Relaxed point defects in Mo24N13 (Pm)

Each is one defect in a periodic cell, named by the atoms that it adds and removes. Nearby atoms may have rearranged, and its site needn't be the most stable one. Unless it was free, the lattice is the bulk crystal's, which may come from another functional.

One N vacancy (Mo48N25), relaxed in r2SCAN:
73
Lattice="0.0075 0 12.1981 5.9396 -6.0221 12.2089 11.8792 0 24.4178" pbc="T T T"
Mo 1.495 0 6.074
Mo 2.97 -1.52 7.911
N 1.493 0 8.147
N 2.935 -1.632 10.063
Mo 4.285 0 10.155
Mo 4.58 -3.008 10.373
Mo 1.608 0 10.375
Mo 5.932 -4.571 12.22
Mo 2.96 -1.537 12.204
Mo 5.933 -1.477 12.206
Mo 4.325 0 14.037
Mo 1.656 0 14.231
Mo 4.624 -3.016 14.321
N 5.954 -1.387 14.324
N 5.972 -4.649 14.369
N 3.007 -1.638 14.35
N 7.45 0 16.2
N 7.424 -3.036 16.287
N 4.436 0 16.278
Mo 5.933 -4.521 16.528
Mo 3.003 -1.536 16.517
Mo 5.921 -1.528 16.499
Mo 4.469 -3.006 18.275
Mo 7.447 0 18.328
Mo 7.422 -3.013 18.374
Mo 4.466 0 18.366
Mo 5.938 -4.534 20.115
Mo 8.91 -4.502 20.12
Mo 5.948 -1.483 20.127
Mo 8.907 -1.517 20.133
N 4.467 -3.009 20.354
N 7.439 0 20.421
N 5.911 -4.644 22.273
N 8.874 -4.39 22.272
N 8.878 -1.634 22.275
N 5.912 -1.372 22.273
Mo 7.261 -3.011 22.363
Mo 10.233 0 22.364
Mo 10.519 -3.014 22.582
Mo 7.554 0 22.612
Mo 8.9 -4.485 24.413
Mo 11.873 -4.545 24.415
Mo 8.919 -1.58 24.407
Mo 11.871 -1.451 24.428
Mo 7.306 -3.02 26.245
Mo 10.277 0 26.248
Mo 7.59 0 26.266
N 11.894 -4.635 26.533
Mo 10.563 -3.006 26.529
N 8.939 -1.636 26.54
N 8.946 -4.384 26.559
N 11.912 -1.373 26.578
N 13.364 -2.986 28.496
N 10.406 0 28.493
Mo 8.942 -4.486 28.726
Mo 11.861 -4.495 28.708
Mo 8.979 -1.583 28.724
Mo 11.872 -1.501 28.736
Mo 10.409 -3.016 30.484
Mo 13.361 -3.009 30.583
Mo 10.392 0 30.58
Mo 11.888 -4.539 32.336
Mo 14.847 -4.505 32.342
Mo 11.877 -1.489 32.324
N 10.406 -3.013 32.563
N 11.852 -4.65 34.482
N 14.818 -4.388 34.484
N 11.851 -1.378 34.482
Mo 13.2 -3.011 34.572
Mo 14.858 -4.442 36.616
Mo 13.246 -3.002 38.454
N 14.878 -4.386 38.749
Mo 14.918 -4.439 40.933
